Relaxed structures: P63/mmc PdTe(10-11) on P63/mmc Ru(10-10)

2 cells of PdTe(10-11) on 5 of Ru(10-10), with [1-210] along [0001]; the film is strained by +2.3% and −0.1% in the plane and −1.5% along its normal. The learned potential PET-MAD placed the film on the substrate, for up to three pairs of terminations. DFT then relaxed up to 6 Å on each side of the interface, with the rest of the substrate held and the rest of the film rigid, and the same atoms of each slab alone.

The interface (16 Pd, 50 Ru and 16 Te atoms), relaxed in r2SCAN+rVV10:
82
Lattice="0 4.2669 0 -13.4958 0 0 0 0 35.84" pbc="T T F"
Ru -10.796 3.196 7.044
Ru -8.097 3.196 7.044
Ru -5.397 3.196 7.044
Ru -2.698 3.196 7.044
Ru 0.001 3.196 7.044
Ru -12.144 1.063 7.706
Ru -9.445 1.063 7.706
Ru -6.746 1.063 7.706
Ru -4.047 1.063 7.706
Ru -1.348 1.063 7.706
Ru -12.147 3.199 9.23
Ru -9.448 3.199 9.23
Ru -6.749 3.199 9.23
Ru -4.05 3.199 9.23
Ru -1.35 3.199 9.23
Ru -10.797 1.065 9.999
Ru -8.098 1.065 9.999
Ru -5.399 1.065 9.999
Ru -2.699 1.065 9.999
Ru 0 1.065 9.999
Ru -10.797 3.2 11.584
Ru -8.098 3.2 11.584
Ru -5.399 3.2 11.584
Ru -2.7 3.2 11.584
Ru -0.001 3.2 11.584
Ru -6.748 1.06 12.335
Ru -4.049 1.067 12.345
Ru -12.148 1.063 12.37
Ru -9.455 1.058 12.352
Ru -1.348 1.067 12.365
Ru -12.144 3.197 13.949
Ru -9.455 3.18 13.918
Ru -6.743 3.192 13.9
Ru -4.056 3.208 13.916
Ru -1.355 3.201 13.943
Ru -8.094 1.049 14.634
Ru -10.8 1.052 14.728
Ru -5.407 1.067 14.654
Ru -2.705 1.074 14.689
Ru -0.006 1.067 14.726
Ru -8.097 3.171 16.113
Ru -10.812 3.183 16.237
Ru -5.406 3.193 16.161
Ru -2.703 3.213 16.2
Ru -0.006 3.199 16.243
Ru -9.413 0.994 16.959
Ru -6.765 1.038 17.005
Ru -12.134 1.069 17.021
Ru -4.086 1.136 16.956
Ru -1.379 1.072 16.967
Pd -1.49 3.221 18.629
Pd -8.44 2.989 18.671
Pd -12.206 3.223 18.731
Pd -5.588 2.798 18.784
Te -3.647 0.187 19.317
Te -10.453 1.317 19.311
Te -0.302 1.143 19.642
Te -7.045 0.667 19.703
Pd -3.095 2.225 20.948
Pd -9.962 3.559 20.985
Te -5.422 1.932 22.378
Te -12.235 3.912 22.399
Pd -0.616 1.85 22.498
Pd -7.386 3.928 22.534
Te -9.069 1.793 22.831
Te -2.31 4.018 22.829
Pd -11.633 1.854 24.056
Pd -4.885 3.988 24.056
Te -0.577 1.852 25.372
Te -7.325 3.986 25.372
Pd -9.193 1.855 25.589
Pd -2.446 3.988 25.589
Te -4.291 1.856 25.674
Te -11.039 3.989 25.674
Pd -6.704 1.852 27.088
Pd -13.451 3.985 27.088
Te -9.225 1.855 28.332
Pd -4.133 1.856 28.349
Pd -10.881 3.989 28.349
Te -2.477 3.988 28.332
Te -12.607 1.856 28.792
Te -5.859 3.99 28.792

The strained slab of P63/mmc PdTe(10-11) alone (16 Pd and 16 Te atoms), relaxed in r2SCAN+rVV10:
32
Lattice="0 4.2669 0 -13.4958 0 0 0 0 24" pbc="T T F"
Te -0.132 1.591 7.293
Te -6.879 4.153 7.289
Te -10.336 1.572 7.412
Te -3.589 4.174 7.411
Pd -5.197 2.12 7.842
Pd -11.946 3.627 7.843
Pd -7.921 2.021 8.662
Pd -1.176 3.721 8.661
Pd -3.034 1.541 9.493
Pd -9.78 4.201 9.491
Te -5.507 1.862 10.588
Te -12.253 3.883 10.589
Pd -0.578 1.66 10.828
Pd -7.326 4.084 10.83
Te -9.117 1.989 11.107
Te -2.369 3.755 11.108
Pd -11.649 1.806 12.32
Pd -4.901 3.939 12.32
Te -0.593 1.804 13.636
Te -7.341 3.937 13.636
Pd -9.209 1.806 13.853
Te -4.307 1.807 13.938
Te -11.055 3.941 13.938
Pd -2.461 3.939 13.853
Pd -6.719 1.803 15.352
Pd -13.467 3.936 15.352
Te -9.241 1.806 16.596
Pd -4.149 1.807 16.613
Pd -10.897 3.94 16.613
Te -2.493 3.939 16.596
Te -12.623 1.807 17.056
Te -5.875 3.941 17.056

The interface (16 Pd, 50 Ru and 16 Te atoms), relaxed in r2SCAN+rVV10:
82
Lattice="0 4.2669 0 -13.4958 0 0 0 0 35.84" pbc="T T F"
Ru -10.796 3.196 6.878
Ru -8.097 3.196 6.878
Ru -5.397 3.196 6.878
Ru -2.698 3.196 6.878
Ru 0.001 3.196 6.878
Ru -12.144 1.063 7.54
Ru -9.445 1.063 7.54
Ru -6.746 1.063 7.54
Ru -4.047 1.063 7.54
Ru -1.348 1.063 7.54
Ru -12.147 3.199 9.063
Ru -9.448 3.199 9.063
Ru -6.749 3.199 9.063
Ru -4.05 3.199 9.063
Ru -1.35 3.199 9.063
Ru -10.797 1.065 9.833
Ru -8.098 1.065 9.833
Ru -5.399 1.065 9.833
Ru -2.699 1.065 9.833
Ru 0 1.065 9.833
Ru -10.797 3.2 11.417
Ru -8.098 3.2 11.417
Ru -5.399 3.2 11.417
Ru -2.7 3.2 11.417
Ru -0.001 3.2 11.417
Ru -12.144 1.067 12.182
Ru -9.451 1.067 12.188
Ru -6.744 1.067 12.176
Ru -4.05 1.066 12.183
Ru -1.35 1.066 12.181
Ru -6.738 3.199 13.741
Ru -1.358 3.2 13.741
Ru -12.135 3.199 13.76
Ru -9.455 3.2 13.768
Ru -4.056 3.202 13.776
Ru -13.481 1.067 14.5
Ru -10.805 1.063 14.526
Ru -8.096 1.067 14.502
Ru -5.406 1.069 14.522
Ru -2.709 1.069 14.515
Ru -10.811 3.206 16.026
Ru -8.05 3.201 16.013
Ru -5.386 3.204 16.05
Ru -2.709 3.204 16.045
Ru -0.02 3.203 16.006
Ru -1.357 1.066 16.715
Ru -9.454 1.095 16.788
Ru -6.74 1.065 16.775
Ru -4.032 1.076 16.84
Ru -12.153 1.068 16.881
Te -12.755 3.261 18.53
Te -8.865 3.446 18.49
Pd -4.246 3.224 18.6
Te -2.345 1.073 19.022
Te -5.812 1.105 19.181
Pd -10.673 1.666 19.193
Pd -1.435 3.202 20.465
Pd -8.263 0.942 20.595
Te -10.764 1.066 21.753
Te -3.93 3.156 21.82
Pd -12.532 3.198 22.027
Pd -5.818 0.975 22.089
Te -0.732 1.054 22.24
Te -7.579 3.103 22.244
Pd -3.342 1.008 23.516
Pd -10.09 3.141 23.516
Te -5.776 1.004 24.858
Te -12.524 3.137 24.858
Pd -0.911 1.006 24.992
Pd -7.659 3.139 24.992
Te -9.565 1.009 25.158
Te -2.817 3.143 25.158
Pd -11.9 1 26.556
Pd -5.152 3.134 26.556
Te -1.056 1.004 27.667
Te -7.804 3.138 27.667
Pd -6.369 1.001 27.967
Pd -13.117 3.135 27.967
Pd -9.411 1.007 28.072
Pd -2.663 3.14 28.072
Te -4.039 1.01 28.977
Te -10.787 3.144 28.977

The strained slab of P63/mmc PdTe(10-11) alone (16 Pd and 16 Te atoms), relaxed in r2SCAN+rVV10:
32
Lattice="0 4.2669 0 -13.4958 0 0 0 0 24" pbc="T T F"
Te -2.382 1.008 6.908
Te -9.13 3.14 6.908
Te -5.756 1.008 7.33
Te -12.503 3.138 7.33
Pd -10.853 1.004 7.356
Pd -4.106 3.141 7.356
Pd -8.263 1.009 8.63
Pd -1.516 3.139 8.63
Te -10.664 1.006 10.013
Te -3.915 3.14 10.013
Pd -5.763 1.008 10.069
Pd -12.511 3.14 10.069
Te -0.837 1.006 10.359
Te -7.585 3.141 10.359
Pd -3.362 1.007 11.636
Pd -10.11 3.14 11.636
Te -5.796 1.003 12.978
Te -12.544 3.136 12.978
Pd -0.93 1.005 13.113
Pd -7.678 3.138 13.113
Te -9.585 1.008 13.279
Te -2.837 3.142 13.279
Pd -11.92 1 14.676
Pd -5.172 3.133 14.676
Te -1.076 1.003 15.787
Te -7.824 3.137 15.787
Pd -6.388 1 16.087
Pd -13.136 3.134 16.087
Pd -9.43 1.006 16.192
Pd -2.682 3.14 16.192
Te -4.059 1.009 17.098
Te -10.807 3.143 17.098
